Relaxed structures: Fm-3m NaBr(100) on Fm-3m BaF2(110)

3 cells of NaBr(100) on 2 of BaF2(110), with [011] along [1-10]; the film is strained by +4.5% and −1.5% in the plane and −0.4% along its normal. The learned potential PET-MAD placed the film on the substrate, for up to three pairs of terminations. DFT then relaxed up to 6 Å on each side of the interface, with the rest of the substrate held and the rest of the film rigid, and the same atoms of each slab alone.

The interface (18 Ba, 21 Br, 36 F and 21 Na atoms), relaxed in r2SCAN+rVV10:
96
Lattice="4.3524 0 0 0 12.3104 0 0 0 51.2" pbc="T T F"
F 2.176 1.424 6.732
F 2.177 4.73 6.721
F 2.176 7.579 6.732
F 2.177 10.885 6.721
Ba 4.351 0 6.809
Ba 4.351 6.155 6.809
Ba 2.174 3.079 8.786
Ba 2.174 9.234 8.786
F 0 1.529 8.866
F 4.351 4.629 8.865
F 0 7.684 8.866
F 4.351 10.784 8.865
F 2.175 1.545 11.028
F 2.177 4.61 11.028
F 2.175 7.7 11.028
F 2.177 10.765 11.028
Ba 4.351 0 11.06
Ba 4.351 6.156 11.06
F 0 1.539 13.226
Ba 2.176 3.078 13.226
F 0 4.616 13.226
F 0 7.694 13.226
Ba 2.176 9.233 13.226
F 0 10.772 13.226
Ba 0 0 15.403
F 2.176 1.539 15.403
F 2.176 4.616 15.403
Ba 0 6.155 15.403
F 2.176 7.694 15.403
F 2.176 10.772 15.403
F 0 1.539 17.579
Ba 2.176 3.078 17.579
F 0 4.616 17.579
F 0 7.694 17.579
Ba 2.176 9.233 17.579
F 0 10.772 17.579
F 2.178 1.506 19.735
F 2.178 4.646 19.736
Ba 0.002 6.195 19.735
Ba 0.002 12.269 19.735
F 2.178 7.733 19.822
F 2.178 10.73 19.823
F 0.003 1.548 21.858
Ba 2.179 3.076 21.9
F 0.003 4.603 21.858
F 0.003 10.744 21.95
F 0.003 7.716 21.952
Ba 2.179 9.229 22.133
Ba 0.004 0.064 23.96
Ba 0.004 6.084 23.963
F 2.18 1.615 24.091
F 2.18 4.532 24.092
F 2.18 7.478 24.244
F 2.18 10.977 24.246
Na 2.18 3.068 25.95
Br 0.004 9.213 26.562
Na 2.18 7.288 26.778
Na 2.18 11.144 26.774
Br 0.001 1.042 26.944
Br 0.004 5.076 26.941
Br 2.176 7.184 29.705
Na 0 9.209 29.715
Br 2.175 11.233 29.704
Na 0 1.067 29.803
Br 2.176 3.053 29.779
Na 4.351 5.039 29.801
Br 4.35 1 32.682
Na 2.174 3.052 32.682
Br 4.35 5.103 32.682
Na 2.174 7.155 32.682
Br 4.35 9.207 32.682
Na 2.174 11.259 32.682
Na 4.35 1 35.615
Br 2.174 3.052 35.615
Na 4.35 5.103 35.615
Br 2.174 7.155 35.615
Na 4.35 9.207 35.615
Br 2.174 11.259 35.615
Br 4.35 1 38.548
Na 2.174 3.052 38.548
Br 4.35 5.103 38.548
Na 2.174 7.155 38.548
Br 4.35 9.207 38.548
Na 2.174 11.259 38.548
Na 0.008 1.003 41.504
Br 2.174 3.048 41.465
Na 0.008 5.106 41.504
Br 2.174 7.151 41.465
Na 0.008 9.21 41.504
Br 2.174 11.255 41.465
Na 2.177 3.049 44.349
Na 2.177 7.152 44.349
Na 2.177 11.255 44.349
Br 4.352 0.994 44.474
Br 4.352 5.098 44.474
Br 4.352 9.201 44.474

The strained slab of Fm-3m NaBr(100) alone (21 Br and 21 Na atoms), relaxed in r2SCAN+rVV10:
42
Lattice="4.3524 0 0 0 12.3104 0 0 0 30.72" pbc="T T F"
Br 4.341 0.983 6.504
Br 4.338 5.092 6.504
Br 4.342 9.193 6.507
Na 2.165 3.04 6.627
Na 2.166 7.15 6.634
Na 2.164 11.24 6.635
Na 4.34 0.993 9.458
Br 2.163 3.038 9.513
Na 4.338 5.085 9.459
Br 2.163 7.141 9.508
Na 4.338 9.194 9.471
Br 2.163 11.245 9.507
Br 4.339 0.99 12.424
Na 2.163 3.042 12.424
Br 4.339 5.093 12.424
Na 2.163 7.145 12.424
Br 4.339 9.197 12.424
Na 2.163 11.249 12.424
Na 4.339 0.99 15.357
Br 2.163 3.042 15.357
Na 4.339 5.093 15.357
Br 2.163 7.145 15.357
Na 4.339 9.197 15.357
Br 2.163 11.249 15.357
Br 4.339 0.99 18.291
Na 2.163 3.042 18.291
Br 4.339 5.093 18.291
Na 2.163 7.145 18.291
Br 4.339 9.197 18.291
Na 2.163 11.249 18.291
Na 4.349 0.993 21.246
Br 2.162 3.038 21.207
Na 4.349 5.096 21.246
Br 2.162 7.141 21.207
Na 4.349 9.2 21.246
Br 2.162 11.245 21.207
Na 2.166 3.039 24.091
Na 2.166 7.142 24.091
Na 2.166 11.246 24.091
Br 4.34 0.984 24.216
Br 4.34 5.088 24.216
Br 4.34 9.191 24.216
